Relaxed structures from a DFT study of the reaction GeH4(g) → GeH3* + H* (dissociative adsorption) at two neighbouring rebonded atoms at a step's foot (bare Ge and bare Ge) on otherwise H-covered Si(001)-2×1 with rebonded SB steps

They can include metastable forms and reference structures, such as a clean host or a free molecule. Learned potentials proposed many of the starting structures, and made any amorphous part.

A slab (Ge3H94Si202), relaxed in r2SCAN+rVV10 with the first 128 atoms held:
299
Lattice="15.3748 0 0 0 30.7495 0 0 0 25" pbc="T T F"
H 1.922 0.789 6
H 5.766 0.789 6
H 9.609 0.789 6
H 13.453 0.789 6
H 1.922 3.055 6
H 5.766 3.055 6
H 9.609 3.055 6
H 13.453 3.055 6
H 1.922 4.633 6
H 5.766 4.633 6
H 9.609 4.633 6
H 13.453 4.633 6
H 1.922 6.899 6
H 5.766 6.899 6
H 9.609 6.899 6
H 13.453 6.899 6
H 1.922 8.476 6
H 5.766 8.476 6
H 9.609 8.476 6
H 13.453 8.476 6
H 1.922 10.742 6
H 5.766 10.742 6
H 9.609 10.742 6
H 13.453 10.742 6
H 1.922 12.32 6
H 5.766 12.32 6
H 9.609 12.32 6
H 13.453 12.32 6
H 1.922 14.586 6
H 5.766 14.586 6
H 9.609 14.586 6
H 13.453 14.586 6
H 1.922 16.164 6
H 5.766 16.164 6
H 9.609 16.164 6
H 13.453 16.164 6
H 1.922 18.43 6
H 5.766 18.43 6
H 9.609 18.43 6
H 13.453 18.43 6
H 1.922 20.007 6
H 5.766 20.007 6
H 9.609 20.007 6
H 13.453 20.007 6
H 1.922 22.273 6
H 5.766 22.273 6
H 9.609 22.273 6
H 13.453 22.273 6
H 1.922 23.851 6
H 5.766 23.851 6
H 9.609 23.851 6
H 13.453 23.851 6
H 1.922 26.117 6
H 5.766 26.117 6
H 9.609 26.117 6
H 13.453 26.117 6
H 1.922 27.695 6
H 5.766 27.695 6
H 9.609 27.695 6
H 13.453 27.695 6
H 1.922 29.961 6
H 5.766 29.961 6
H 9.609 29.961 6
H 13.453 29.961 6
Si 1.922 1.922 6.968
Si 5.766 1.922 6.968
Si 9.609 1.922 6.968
Si 13.453 1.922 6.968
Si 1.922 5.766 6.968
Si 5.766 5.766 6.968
Si 9.609 5.766 6.968
Si 13.453 5.766 6.968
Si 1.922 9.609 6.968
Si 5.766 9.609 6.968
Si 9.609 9.609 6.968
Si 13.453 9.609 6.968
Si 1.922 13.453 6.968
Si 5.766 13.453 6.968
Si 9.609 13.453 6.968
Si 13.453 13.453 6.968
Si 1.922 17.297 6.968
Si 5.766 17.297 6.968
Si 9.609 17.297 6.968
Si 13.453 17.297 6.968
Si 1.922 21.14 6.968
Si 5.766 21.14 6.968
Si 9.609 21.14 6.968
Si 13.453 21.14 6.968
Si 1.922 24.984 6.968
Si 5.766 24.984 6.968
Si 9.609 24.984 6.968
Si 13.453 24.984 6.968
Si 1.922 28.828 6.968
Si 5.766 28.828 6.968
Si 9.609 28.828 6.968
Si 13.453 28.828 6.968
Si 0 1.922 8.327
Si 3.844 1.922 8.327
Si 7.687 1.922 8.327
Si 11.531 1.922 8.327
Si 0 5.766 8.327
Si 3.844 5.766 8.327
Si 7.687 5.766 8.327
Si 11.531 5.766 8.327
Si 0 9.609 8.327
Si 3.844 9.609 8.327
Si 7.687 9.609 8.327
Si 11.531 9.609 8.327
Si 0 13.453 8.327
Si 3.844 13.453 8.327
Si 7.687 13.453 8.327
Si 11.531 13.453 8.327
Si 0 17.297 8.327
Si 3.844 17.297 8.327
Si 7.687 17.297 8.327
Si 11.531 17.297 8.327
Si 0 21.14 8.327
Si 3.844 21.14 8.327
Si 7.687 21.14 8.327
Si 11.531 21.14 8.327
Si 0 24.984 8.327
Si 3.844 24.984 8.327
Si 7.687 24.984 8.327
Si 11.531 24.984 8.327
Si 0 28.828 8.327
Si 3.844 28.828 8.327
Si 7.687 28.828 8.327
Si 11.531 28.828 8.327
Si 3.841 3.843 9.63
Si 7.688 3.844 9.63
Si 11.532 3.844 9.629
Si 15.373 3.844 9.629
Si 3.857 11.525 9.618
Si 7.686 11.527 9.621
Si 11.563 11.528 9.62
Si 15.338 11.528 9.622
Si 3.863 26.911 9.615
Si 7.668 26.911 9.615
Si 11.551 26.911 9.615
Si 15.355 26.911 9.615
Si 3.864 15.381 9.669
Si 7.667 15.38 9.67
Si 11.561 15.382 9.67
Si 15.345 15.38 9.669
Si 3.876 19.219 9.711
Si 7.655 19.219 9.71
Si 11.566 19.22 9.709
Si 15.342 19.219 9.709
Si 3.868 23.057 9.669
Si 7.662 23.057 9.668
Si 11.557 23.057 9.668
Si 15.35 23.057 9.668
Si 3.833 7.713 9.786
Si 7.691 7.716 9.788
Si 11.546 7.712 9.791
Si 15.365 7.717 9.795
Si 3.844 30.719 9.794
Si 7.685 30.719 9.794
Si 11.534 30.719 9.793
Si 15.372 30.719 9.794
Si 1.919 3.842 10.944
Si 5.764 3.837 10.942
Si 9.61 3.841 10.944
Si 13.452 3.846 10.946
Si 1.912 11.496 10.867
Si 9.624 11.504 10.887
Si 1.922 26.94 10.869
Si 9.609 26.941 10.868
Si 5.776 11.585 10.956
Si 13.445 11.564 10.988
Si 1.918 15.379 10.953
Si 9.613 15.385 10.955
Si 1.921 19.218 11.006
Si 9.611 19.224 11.003
Si 1.922 23.056 10.953
Si 9.61 23.06 10.951
Si 5.765 26.857 10.957
Si 13.453 26.858 10.957
Si 5.764 15.438 11.067
Si 13.453 15.416 11.081
Si 5.765 23.01 11.072
Si 13.454 23.011 11.072
Si 5.758 7.748 11.22
Si 1.916 7.757 11.232
Si 9.616 7.75 11.217
Si 5.765 19.222 11.173
Si 13.455 19.219 11.172
Si 1.921 30.678 11.234
Si 5.764 30.655 11.243
Si 9.61 30.678 11.232
Si 13.453 30.66 11.245
Si 13.457 7.801 11.258
Si 1.907 13.391 12.161
Si 9.657 13.407 12.182
Si 1.922 25.043 12.161
Si 9.61 25.046 12.16
Si 5.75 13.481 12.338
Si 1.919 17.268 12.304
Si 9.617 17.278 12.302
Si 1.922 21.168 12.304
Si 9.61 21.174 12.302
Si 5.765 24.967 12.338
Si 13.453 24.968 12.337
Si 1.919 2.008 12.428
Si 5.762 1.997 12.424
Si 9.612 2.006 12.426
Si 13.452 2.004 12.426
Si 1.917 5.677 12.427
Si 5.76 5.673 12.428
Si 9.613 5.678 12.426
Si 13.452 5.693 12.42
Si 13.425 13.464 12.357
Si 1.904 9.847 12.523
Si 5.697 9.833 12.531
Si 9.807 9.815 12.506
Si 1.921 28.588 12.525
Si 9.609 28.589 12.524
Si 13.388 9.88 12.599
Si 5.764 17.277 12.558
Si 13.453 17.273 12.551
Si 5.765 21.168 12.556
Si 13.454 21.167 12.553
Si 5.765 28.557 12.559
Si 13.453 28.559 12.559
Ge 7.773 10.697 13.439
Si 7.758 13.256 13.545
Si 3.842 2.633 13.641
Si 7.685 2.627 13.635
Si 11.533 2.64 13.642
Si 15.371 2.639 13.642
Si 3.838 5.044 13.642
Si 7.687 5.035 13.632
Si 11.536 5.053 13.64
Si 15.367 5.05 13.64
Si 0.048 13.121 13.567
Si 3.769 13.14 13.568
Si 11.471 13.108 13.635
Si 0.062 25.304 13.567
Si 3.781 25.303 13.567
Si 7.75 25.308 13.566
Si 11.469 25.308 13.566
Si 3.794 10.644 13.734
Si 15.373 10.614 13.727
Si 0.023 27.802 13.736
Si 3.819 27.802 13.736
Si 7.711 27.805 13.735
Si 11.508 27.805 13.735
Si 0.113 17.179 13.803
Si 3.725 17.182 13.804
Si 7.807 17.211 13.799
Si 11.421 17.202 13.805
Si 0.115 21.256 13.803
Si 3.728 21.257 13.804
Si 7.804 21.269 13.801
Si 11.417 21.268 13.801
Ge 11.523 10.484 14.168
Si 0.701 15.06 14.896
Si 3.122 15.072 14.904
Si 8.434 15.132 14.925
Si 10.852 15.092 14.894
Si 0.711 23.37 14.9
Si 3.131 23.37 14.901
Si 8.4 23.378 14.9
Si 10.821 23.378 14.9
H -0.001 2.112 15.039
H 3.843 2.108 15.039
H 7.685 2.111 15.036
H 11.53 2.114 15.04
H 7.679 5.538 15.04
H 3.841 5.571 15.04
H 11.526 5.581 15.038
H 15.373 5.575 15.038
Si 0.712 19.217 14.979
Si 3.127 19.22 14.981
Si 8.408 19.24 14.982
Si 10.822 19.236 14.978
H 9.027 7.919 15.146
H 0.052 10.138 15.143
H 3.815 10.14 15.14
H 0.04 28.294 15.146
H 3.804 28.294 15.146
H 7.727 28.297 15.145
H 11.491 28.297 15.145
H 7.946 10.16 15.3
Ge 8.119 8.757 16.022
H 6.712 8.195 16.11
H 0.224 15.069 16.312
H 3.612 15.067 16.315
H 7.915 15.103 16.325
H 11.314 15.123 16.316
H 0.227 23.37 16.313
H 3.616 23.37 16.314
H 7.914 23.376 16.313
H 11.306 23.376 16.313
H 0.22 19.219 16.39
H 3.621 19.219 16.391
H 7.909 19.233 16.39
H 11.314 19.236 16.389
H 8.713 9.069 17.383

A slab (Ge3H94Si202), relaxed in r2SCAN+rVV10 with the first 128 atoms held:
299
Lattice="15.3748 0 0 0 30.7495 0 0 0 25" pbc="T T F"
H 1.922 0.789 6
H 5.766 0.789 6
H 9.609 0.789 6
H 13.453 0.789 6
H 1.922 3.055 6
H 5.766 3.055 6
H 9.609 3.055 6
H 13.453 3.055 6
H 1.922 4.633 6
H 5.766 4.633 6
H 9.609 4.633 6
H 13.453 4.633 6
H 1.922 6.899 6
H 5.766 6.899 6
H 9.609 6.899 6
H 13.453 6.899 6
H 1.922 8.476 6
H 5.766 8.476 6
H 9.609 8.476 6
H 13.453 8.476 6
H 1.922 10.742 6
H 5.766 10.742 6
H 9.609 10.742 6
H 13.453 10.742 6
H 1.922 12.32 6
H 5.766 12.32 6
H 9.609 12.32 6
H 13.453 12.32 6
H 1.922 14.586 6
H 5.766 14.586 6
H 9.609 14.586 6
H 13.453 14.586 6
H 1.922 16.164 6
H 5.766 16.164 6
H 9.609 16.164 6
H 13.453 16.164 6
H 1.922 18.43 6
H 5.766 18.43 6
H 9.609 18.43 6
H 13.453 18.43 6
H 1.922 20.007 6
H 5.766 20.007 6
H 9.609 20.007 6
H 13.453 20.007 6
H 1.922 22.273 6
H 5.766 22.273 6
H 9.609 22.273 6
H 13.453 22.273 6
H 1.922 23.851 6
H 5.766 23.851 6
H 9.609 23.851 6
H 13.453 23.851 6
H 1.922 26.117 6
H 5.766 26.117 6
H 9.609 26.117 6
H 13.453 26.117 6
H 1.922 27.695 6
H 5.766 27.695 6
H 9.609 27.695 6
H 13.453 27.695 6
H 1.922 29.961 6
H 5.766 29.961 6
H 9.609 29.961 6
H 13.453 29.961 6
Si 1.922 1.922 6.968
Si 5.766 1.922 6.968
Si 9.609 1.922 6.968
Si 13.453 1.922 6.968
Si 1.922 5.766 6.968
Si 5.766 5.766 6.968
Si 9.609 5.766 6.968
Si 13.453 5.766 6.968
Si 1.922 9.609 6.968
Si 5.766 9.609 6.968
Si 9.609 9.609 6.968
Si 13.453 9.609 6.968
Si 1.922 13.453 6.968
Si 5.766 13.453 6.968
Si 9.609 13.453 6.968
Si 13.453 13.453 6.968
Si 1.922 17.297 6.968
Si 5.766 17.297 6.968
Si 9.609 17.297 6.968
Si 13.453 17.297 6.968
Si 1.922 21.14 6.968
Si 5.766 21.14 6.968
Si 9.609 21.14 6.968
Si 13.453 21.14 6.968
Si 1.922 24.984 6.968
Si 5.766 24.984 6.968
Si 9.609 24.984 6.968
Si 13.453 24.984 6.968
Si 1.922 28.828 6.968
Si 5.766 28.828 6.968
Si 9.609 28.828 6.968
Si 13.453 28.828 6.968
Si 0 1.922 8.327
Si 3.844 1.922 8.327
Si 7.687 1.922 8.327
Si 11.531 1.922 8.327
Si 0 5.766 8.327
Si 3.844 5.766 8.327
Si 7.687 5.766 8.327
Si 11.531 5.766 8.327
Si 0 9.609 8.327
Si 3.844 9.609 8.327
Si 7.687 9.609 8.327
Si 11.531 9.609 8.327
Si 0 13.453 8.327
Si 3.844 13.453 8.327
Si 7.687 13.453 8.327
Si 11.531 13.453 8.327
Si 0 17.297 8.327
Si 3.844 17.297 8.327
Si 7.687 17.297 8.327
Si 11.531 17.297 8.327
Si 0 21.14 8.327
Si 3.844 21.14 8.327
Si 7.687 21.14 8.327
Si 11.531 21.14 8.327
Si 0 24.984 8.327
Si 3.844 24.984 8.327
Si 7.687 24.984 8.327
Si 11.531 24.984 8.327
Si 0 28.828 8.327
Si 3.844 28.828 8.327
Si 7.687 28.828 8.327
Si 11.531 28.828 8.327
Si 0.002 3.844 9.63
Si 3.845 3.844 9.629
Si 7.686 3.844 9.629
Si 11.53 3.843 9.63
Si 3.881 11.528 9.622
Si 7.656 11.527 9.62
Si 11.533 11.527 9.621
Si 15.363 11.526 9.617
Si 3.863 26.911 9.615
Si 7.667 26.911 9.615
Si 11.551 26.911 9.615
Si 15.356 26.911 9.615
Si 3.874 15.38 9.669
Si 7.658 15.381 9.67
Si 11.552 15.38 9.67
Si 15.355 15.381 9.669
Si 3.876 19.219 9.709
Si 7.653 19.22 9.709
Si 11.564 19.219 9.71
Si 15.343 19.219 9.711
Si 3.868 23.057 9.668
Si 7.662 23.057 9.668
Si 11.556 23.057 9.668
Si 15.35 23.057 9.669
Si 0.011 7.712 9.787
Si 3.853 7.717 9.795
Si 7.672 7.712 9.791
Si 11.527 7.716 9.789
Si -0.001 30.718 9.794
Si 3.846 30.719 9.794
Si 7.684 30.719 9.793
Si 11.533 30.719 9.794
Si 1.924 3.843 10.945
Si 5.766 3.846 10.946
Si 9.608 3.841 10.944
Si 13.454 3.837 10.942
Si 1.932 11.496 10.867
Si 9.595 11.502 10.889
Si 1.922 26.94 10.869
Si 9.609 26.941 10.868
Si 5.775 11.564 10.988
Si 13.445 11.587 10.952
Si 1.926 15.38 10.953
Si 9.605 15.384 10.956
Si 1.923 19.218 11.006
Si 9.608 19.224 11.003
Si 1.922 23.056 10.953
Si 9.609 23.059 10.951
Si 5.765 26.858 10.957
Si 13.453 26.857 10.957
Si 5.766 15.415 11.082
Si 13.454 15.438 11.067
Si 5.765 23.011 11.072
Si 13.453 23.01 11.072
Si 13.46 7.749 11.22
Si 1.927 7.757 11.232
Si 9.602 7.751 11.219
Si 5.764 19.219 11.172
Si 13.453 19.222 11.173
Si 1.923 30.678 11.234
Si 5.765 30.66 11.245
Si 9.608 30.677 11.232
Si 13.454 30.655 11.242
Si 5.762 7.801 11.258
Si 1.937 13.392 12.161
Si 9.561 13.406 12.183
Si 1.922 25.043 12.161
Si 9.609 25.045 12.16
Si 13.47 13.482 12.337
Si 1.924 17.268 12.304
Si 9.602 17.278 12.302
Si 1.922 21.168 12.304
Si 9.608 21.173 12.302
Si 5.765 24.968 12.337
Si 13.453 24.967 12.338
Si 1.924 2.008 12.428
Si 5.766 2.004 12.426
Si 9.605 2.005 12.425
Si 13.457 1.996 12.424
Si 1.925 5.678 12.428
Si 5.765 5.693 12.419
Si 9.605 5.677 12.426
Si 13.457 5.674 12.429
Si 5.794 13.463 12.358
Si 1.94 9.847 12.523
Si 9.411 9.814 12.512
Si 13.523 9.837 12.526
Si 1.922 28.588 12.525
Si 9.609 28.589 12.524
Si 5.831 9.88 12.599
Si 5.766 17.273 12.551
Si 13.455 17.278 12.558
Si 5.765 21.167 12.553
Si 13.453 21.168 12.556
Si 5.765 28.559 12.559
Si 13.454 28.557 12.559
Ge 11.448 10.697 13.44
Si 11.461 13.258 13.544
Si 0 2.634 13.642
Si 3.847 2.639 13.642
Si 7.685 2.639 13.642
Si 11.532 2.624 13.633
Si 0.004 5.045 13.642
Si 11.53 5.032 13.631
Si 3.85 5.05 13.64
Si 7.681 5.051 13.64
Si 0.075 13.14 13.568
Si 3.796 13.121 13.567
Si 7.747 13.106 13.637
Si 0.063 25.303 13.567
Si 3.781 25.303 13.567
Si 7.749 25.308 13.566
Si 11.469 25.308 13.566
Si 0.049 10.644 13.733
Si 3.847 10.614 13.727
Si 0.024 27.802 13.736
Si 3.82 27.802 13.736
Si 7.711 27.805 13.735
Si 11.507 27.805 13.735
Si 0.119 17.182 13.804
Si 3.731 17.179 13.803
Si 7.798 17.202 13.805
Si 11.412 17.212 13.798
Si 0.116 21.257 13.804
Si 3.729 21.256 13.803
Si 7.801 21.268 13.801
Si 11.415 21.269 13.801
Ge 7.693 10.48 14.176
Si 0.722 15.072 14.904
Si 3.143 15.06 14.896
Si 8.366 15.091 14.894
Si 10.785 15.133 14.925
Si 0.712 23.37 14.901
Si 3.133 23.37 14.9
Si 8.398 23.378 14.9
Si 10.818 23.378 14.901
H -0.001 2.108 15.04
H 3.845 2.112 15.04
H 7.688 2.113 15.04
H 11.532 2.109 15.035
H 11.537 5.53 15.041
H 3.846 5.575 15.038
H 7.69 5.578 15.038
H 15.371 5.573 15.04
Si 0.717 19.22 14.981
Si 3.131 19.217 14.979
Si 8.396 19.236 14.979
Si 10.811 19.241 14.982
H 0.025 10.139 15.138
H 3.793 10.138 15.142
H 0.039 28.294 15.146
H 3.804 28.294 15.146
H 7.727 28.297 15.145
H 11.491 28.297 15.145
H 10.2 7.932 15.183
H 11.327 10.149 15.308
H 12.651 8.121 15.767
Ge 11.258 8.696 15.951
H 0.232 15.067 16.315
H 3.62 15.069 16.312
H 7.905 15.124 16.316
H 11.305 15.103 16.325
H 0.228 23.37 16.314
H 3.617 23.37 16.314
H 7.913 23.376 16.313
H 11.304 23.376 16.313
H 0.223 19.219 16.391
H 3.623 19.219 16.39
H 7.904 19.236 16.389
H 11.31 19.233 16.39
H 10.902 8.921 17.409

A slab (Ge3H94Si202), relaxed in r2SCAN+rVV10 with the first 128 atoms held:
299
Lattice="15.3748 0 0 0 30.7495 0 0 0 25" pbc="T T F"
H 1.922 0.789 6
H 5.766 0.789 6
H 9.609 0.789 6
H 13.453 0.789 6
H 1.922 3.055 6
H 5.766 3.055 6
H 9.609 3.055 6
H 13.453 3.055 6
H 1.922 4.633 6
H 5.766 4.633 6
H 9.609 4.633 6
H 13.453 4.633 6
H 1.922 6.899 6
H 5.766 6.899 6
H 9.609 6.899 6
H 13.453 6.899 6
H 1.922 8.476 6
H 5.766 8.476 6
H 9.609 8.476 6
H 13.453 8.476 6
H 1.922 10.742 6
H 5.766 10.742 6
H 9.609 10.742 6
H 13.453 10.742 6
H 1.922 12.32 6
H 5.766 12.32 6
H 9.609 12.32 6
H 13.453 12.32 6
H 1.922 14.586 6
H 5.766 14.586 6
H 9.609 14.586 6
H 13.453 14.586 6
H 1.922 16.164 6
H 5.766 16.164 6
H 9.609 16.164 6
H 13.453 16.164 6
H 1.922 18.43 6
H 5.766 18.43 6
H 9.609 18.43 6
H 13.453 18.43 6
H 1.922 20.007 6
H 5.766 20.007 6
H 9.609 20.007 6
H 13.453 20.007 6
H 1.922 22.273 6
H 5.766 22.273 6
H 9.609 22.273 6
H 13.453 22.273 6
H 1.922 23.851 6
H 5.766 23.851 6
H 9.609 23.851 6
H 13.453 23.851 6
H 1.922 26.117 6
H 5.766 26.117 6
H 9.609 26.117 6
H 13.453 26.117 6
H 1.922 27.695 6
H 5.766 27.695 6
H 9.609 27.695 6
H 13.453 27.695 6
H 1.922 29.961 6
H 5.766 29.961 6
H 9.609 29.961 6
H 13.453 29.961 6
Si 1.922 1.922 6.968
Si 5.766 1.922 6.968
Si 9.609 1.922 6.968
Si 13.453 1.922 6.968
Si 1.922 5.766 6.968
Si 5.766 5.766 6.968
Si 9.609 5.766 6.968
Si 13.453 5.766 6.968
Si 1.922 9.609 6.968
Si 5.766 9.609 6.968
Si 9.609 9.609 6.968
Si 13.453 9.609 6.968
Si 1.922 13.453 6.968
Si 5.766 13.453 6.968
Si 9.609 13.453 6.968
Si 13.453 13.453 6.968
Si 1.922 17.297 6.968
Si 5.766 17.297 6.968
Si 9.609 17.297 6.968
Si 13.453 17.297 6.968
Si 1.922 21.14 6.968
Si 5.766 21.14 6.968
Si 9.609 21.14 6.968
Si 13.453 21.14 6.968
Si 1.922 24.984 6.968
Si 5.766 24.984 6.968
Si 9.609 24.984 6.968
Si 13.453 24.984 6.968
Si 1.922 28.828 6.968
Si 5.766 28.828 6.968
Si 9.609 28.828 6.968
Si 13.453 28.828 6.968
Si 0 1.922 8.327
Si 3.844 1.922 8.327
Si 7.687 1.922 8.327
Si 11.531 1.922 8.327
Si 0 5.766 8.327
Si 3.844 5.766 8.327
Si 7.687 5.766 8.327
Si 11.531 5.766 8.327
Si 0 9.609 8.327
Si 3.844 9.609 8.327
Si 7.687 9.609 8.327
Si 11.531 9.609 8.327
Si 0 13.453 8.327
Si 3.844 13.453 8.327
Si 7.687 13.453 8.327
Si 11.531 13.453 8.327
Si 0 17.297 8.327
Si 3.844 17.297 8.327
Si 7.687 17.297 8.327
Si 11.531 17.297 8.327
Si 0 21.14 8.327
Si 3.844 21.14 8.327
Si 7.687 21.14 8.327
Si 11.531 21.14 8.327
Si 0 24.984 8.327
Si 3.844 24.984 8.327
Si 7.687 24.984 8.327
Si 11.531 24.984 8.327
Si 0 28.828 8.327
Si 3.844 28.828 8.327
Si 7.687 28.828 8.327
Si 11.531 28.828 8.327
Si 0.002 3.844 9.63
Si 3.845 3.844 9.629
Si 7.686 3.844 9.629
Si 11.53 3.843 9.63
Si 3.881 11.528 9.622
Si 7.657 11.527 9.621
Si 11.533 11.527 9.621
Si 15.364 11.526 9.617
Si 3.863 26.911 9.615
Si 7.667 26.911 9.615
Si 11.551 26.911 9.615
Si 15.356 26.911 9.615
Si 3.874 15.38 9.669
Si 7.658 15.382 9.67
Si 11.552 15.38 9.67
Si 15.355 15.382 9.669
Si 3.876 19.219 9.709
Si 7.653 19.22 9.709
Si 11.564 19.219 9.71
Si 15.343 19.219 9.711
Si 3.868 23.057 9.668
Si 7.662 23.057 9.668
Si 11.556 23.057 9.668
Si 15.35 23.057 9.669
Si 0.01 7.712 9.787
Si 3.853 7.717 9.795
Si 7.672 7.712 9.791
Si 11.527 7.716 9.788
Si -0.001 30.718 9.794
Si 3.846 30.719 9.794
Si 7.684 30.719 9.793
Si 11.533 30.719 9.794
Si 1.924 3.843 10.945
Si 5.766 3.846 10.946
Si 9.608 3.841 10.944
Si 13.454 3.837 10.943
Si 1.932 11.496 10.868
Si 9.595 11.501 10.891
Si 1.922 26.94 10.869
Si 9.609 26.941 10.868
Si 5.775 11.564 10.988
Si 13.446 11.587 10.951
Si 1.926 15.379 10.953
Si 9.605 15.384 10.956
Si 1.923 19.218 11.006
Si 9.608 19.224 11.003
Si 1.922 23.056 10.953
Si 9.609 23.059 10.951
Si 5.765 26.858 10.957
Si 13.453 26.857 10.957
Si 5.766 15.415 11.082
Si 13.454 15.439 11.067
Si 5.765 23.011 11.072
Si 13.453 23.01 11.072
Si 13.46 7.749 11.219
Si 1.927 7.757 11.232
Si 9.602 7.751 11.219
Si 5.764 19.219 11.172
Si 13.453 19.222 11.173
Si 1.923 30.678 11.234
Si 5.765 30.66 11.245
Si 9.608 30.677 11.231
Si 13.454 30.655 11.242
Si 5.761 7.801 11.258
Si 1.937 13.392 12.161
Si 9.561 13.406 12.183
Si 1.922 25.043 12.161
Si 9.609 25.045 12.16
Si 13.47 13.482 12.337
Si 1.924 17.268 12.304
Si 9.602 17.278 12.302
Si 1.922 21.168 12.304
Si 9.608 21.173 12.302
Si 5.765 24.968 12.337
Si 13.453 24.967 12.338
Si 1.924 2.008 12.428
Si 5.766 2.004 12.425
Si 9.605 2.005 12.425
Si 13.457 1.997 12.424
Si 1.926 5.677 12.428
Si 5.765 5.693 12.419
Si 9.605 5.677 12.426
Si 13.457 5.674 12.429
Si 5.794 13.464 12.358
Si 1.94 9.847 12.524
Si 9.412 9.813 12.514
Si 13.522 9.838 12.524
Si 1.922 28.588 12.525
Si 9.609 28.589 12.524
Si 5.831 9.88 12.599
Si 5.766 17.273 12.551
Si 13.455 17.278 12.558
Si 5.765 21.167 12.553
Si 13.453 21.168 12.556
Si 5.765 28.559 12.558
Si 13.454 28.557 12.559
Ge 11.449 10.697 13.441
Si 11.462 13.259 13.544
Si 0 2.634 13.642
Si 3.847 2.639 13.642
Si 7.685 2.639 13.642
Si 11.532 2.624 13.633
Si 0.004 5.045 13.642
Si 11.529 5.032 13.631
Si 3.851 5.05 13.64
Si 7.681 5.051 13.64
Si 0.075 13.14 13.568
Si 3.796 13.121 13.567
Si 7.747 13.107 13.637
Si 0.063 25.303 13.567
Si 3.781 25.303 13.567
Si 7.749 25.308 13.566
Si 11.469 25.308 13.566
Si 0.048 10.643 13.733
Si 3.846 10.614 13.727
Si 0.024 27.802 13.736
Si 3.82 27.802 13.736
Si 7.711 27.805 13.735
Si 11.507 27.805 13.735
Si 0.119 17.182 13.804
Si 3.731 17.179 13.803
Si 7.798 17.202 13.805
Si 11.412 17.212 13.798
Si 0.116 21.257 13.804
Si 3.729 21.256 13.803
Si 7.801 21.268 13.801
Si 11.415 21.269 13.801
Ge 7.692 10.48 14.176
Si 0.722 15.072 14.903
Si 3.143 15.059 14.896
Si 8.366 15.092 14.894
Si 10.785 15.134 14.925
Si 0.712 23.37 14.901
Si 3.133 23.37 14.9
Si 8.398 23.378 14.9
Si 10.818 23.379 14.9
H -0.001 2.108 15.04
H 3.845 2.112 15.039
H 7.688 2.113 15.039
H 11.532 2.109 15.035
H 11.535 5.529 15.041
H 3.846 5.575 15.038
H 7.69 5.578 15.038
H 15.372 5.572 15.04
Si 0.717 19.22 14.981
Si 3.131 19.217 14.979
Si 8.396 19.237 14.978
Si 10.811 19.241 14.982
H 0.023 10.138 15.138
H 3.793 10.138 15.142
H 0.039 28.294 15.146
H 3.804 28.294 15.146
H 7.727 28.297 15.145
H 11.491 28.297 15.144
H 10.179 7.943 15.23
H 11.348 10.139 15.301
H 12.662 8.087 15.685
Ge 11.29 8.684 15.943
H 0.232 15.066 16.315
H 3.619 15.069 16.312
H 7.905 15.124 16.316
H 11.304 15.104 16.325
H 0.228 23.37 16.314
H 3.617 23.37 16.313
H 7.913 23.376 16.313
H 11.304 23.376 16.313
H 0.223 19.219 16.391
H 3.623 19.219 16.39
H 7.904 19.236 16.389
H 11.31 19.233 16.39
H 11.015 8.913 17.418
